Relaxed structures from a DFT study of CHCCHCHCCH adsorbed on W(110)

They can include metastable forms and reference structures, such as a clean host or a free molecule. Learned potentials proposed many of the starting structures, and made any amorphous part.

A slab (C6H4W64), relaxed in rev-vdW-DF2 with the first 32 atoms held:
74
Lattice="10.9878 0 0 -3.6626 10.3594 0 0 0 22.5" pbc="T T F"
W 0 0 6
W 2.747 0 6
W 5.494 0 6
W 8.241 0 6
W -0.916 2.59 6
W 1.831 2.59 6
W 4.578 2.59 6
W 7.325 2.59 6
W -1.831 5.18 6
W 0.916 5.18 6
W 3.663 5.18 6
W 6.41 5.18 6
W -2.747 7.769 6
W 0 7.769 6
W 2.747 7.769 6
W 5.494 7.769 6
W 0.916 1.295 8.243
W 3.663 1.295 8.243
W 6.41 1.295 8.243
W 9.156 1.295 8.243
W 0 3.885 8.243
W 2.747 3.885 8.243
W 5.494 3.885 8.243
W 8.241 3.885 8.243
W -0.916 6.475 8.243
W 1.831 6.475 8.243
W 4.578 6.475 8.243
W 7.325 6.475 8.243
W -1.831 9.064 8.243
W 0.916 9.064 8.243
W 3.663 9.064 8.243
W 6.41 9.064 8.243
W 8.228 0.007 10.505
W 10.98 0.005 10.494
W 1.821 2.577 10.47
W 4.565 2.571 10.482
W 7.328 2.588 10.497
W 10.061 2.6 10.505
W -1.821 5.192 10.471
W 0.927 5.17 10.505
W 3.66 5.182 10.497
W 6.423 5.199 10.482
W -2.744 7.774 10.495
W 0.008 7.764 10.494
W 2.76 7.763 10.505
W 5.503 7.783 10.471
W 1.823 10.346 10.47
W -0.919 10.355 10.495
W 0.911 1.316 12.643
W 3.651 1.278 12.642
W 5.494 3.885 12.627
W -0.911 6.454 12.643
W 7.338 6.492 12.643
W 0.937 9.067 12.643
W 6.388 9.062 12.643
W 6.38 1.294 12.725
W 9.148 1.301 12.715
W 0 3.885 12.654
W 2.756 3.856 12.725
W 8.232 3.913 12.726
W 1.84 6.469 12.716
W 4.609 6.476 12.726
W -1.831 9.065 12.658
W 3.663 9.065 12.654
C 7.861 2.211 14.224
C 3.127 5.558 14.225
C 6.673 3.05 14.265
C 4.314 4.718 14.264
H 8.279 1.915 15.203
H 2.708 5.854 15.203
C 6.048 3.49 15.518
C 4.936 4.275 15.518
H 6.498 3.171 16.466
H 4.484 4.59 16.466

A slab (C6H4W64), relaxed in rev-vdW-DF2 with the first 32 atoms held:
74
Lattice="10.9878 0 0 -3.6626 10.3594 0 0 0 22.5" pbc="T T F"
W 0 0 6
W 2.747 0 6
W 5.494 0 6
W 8.241 0 6
W -0.916 2.59 6
W 1.831 2.59 6
W 4.578 2.59 6
W 7.325 2.59 6
W -1.831 5.18 6
W 0.916 5.18 6
W 3.663 5.18 6
W 6.41 5.18 6
W -2.747 7.769 6
W 0 7.769 6
W 2.747 7.769 6
W 5.494 7.769 6
W 0.916 1.295 8.243
W 3.663 1.295 8.243
W 6.41 1.295 8.243
W 9.156 1.295 8.243
W 0 3.885 8.243
W 2.747 3.885 8.243
W 5.494 3.885 8.243
W 8.241 3.885 8.243
W -0.916 6.475 8.243
W 1.831 6.475 8.243
W 4.578 6.475 8.243
W 7.325 6.475 8.243
W -1.831 9.064 8.243
W 0.916 9.064 8.243
W 3.663 9.064 8.243
W 6.41 9.064 8.243
W 0.005 0.012 10.468
W 2.746 0.004 10.483
W 8.229 0.002 10.515
W 1.832 2.595 10.49
W 4.583 2.591 10.501
W 7.331 2.585 10.517
W 10.057 2.592 10.51
W -1.82 5.183 10.475
W 0.912 5.173 10.498
W 3.666 5.18 10.484
W 6.414 5.179 10.503
W -2.738 7.763 10.478
W 0 7.77 10.486
W 2.741 7.757 10.471
W 5.487 7.772 10.495
W 1.818 10.348 10.468
W 0.93 1.291 12.641
W 1.82 6.495 12.638
W 6.536 8.998 12.645
W 0.919 9.093 12.648
W 3.632 1.308 12.66
W 6.327 1.326 12.711
W 0.009 3.873 12.654
W 2.766 3.913 12.651
W 5.47 3.946 12.703
W 8.255 3.901 12.718
W 7.38 6.448 12.657
W -0.922 6.453 12.653
W 4.599 6.546 12.709
W -1.814 9.054 12.655
W 3.562 9.108 12.708
W 9.189 1.228 12.801
C 5.065 8.228 14.142
C 7.765 2.113 14.19
C 6.71 3.08 14.233
C 5.012 9.697 14.151
C 9.148 0.292 15.123
H 5.101 7.729 15.123
C 8.7 1.612 15.166
H 6.342 3.367 15.232
H 6.302 10.355 15.79
H 9.181 2.311 15.858
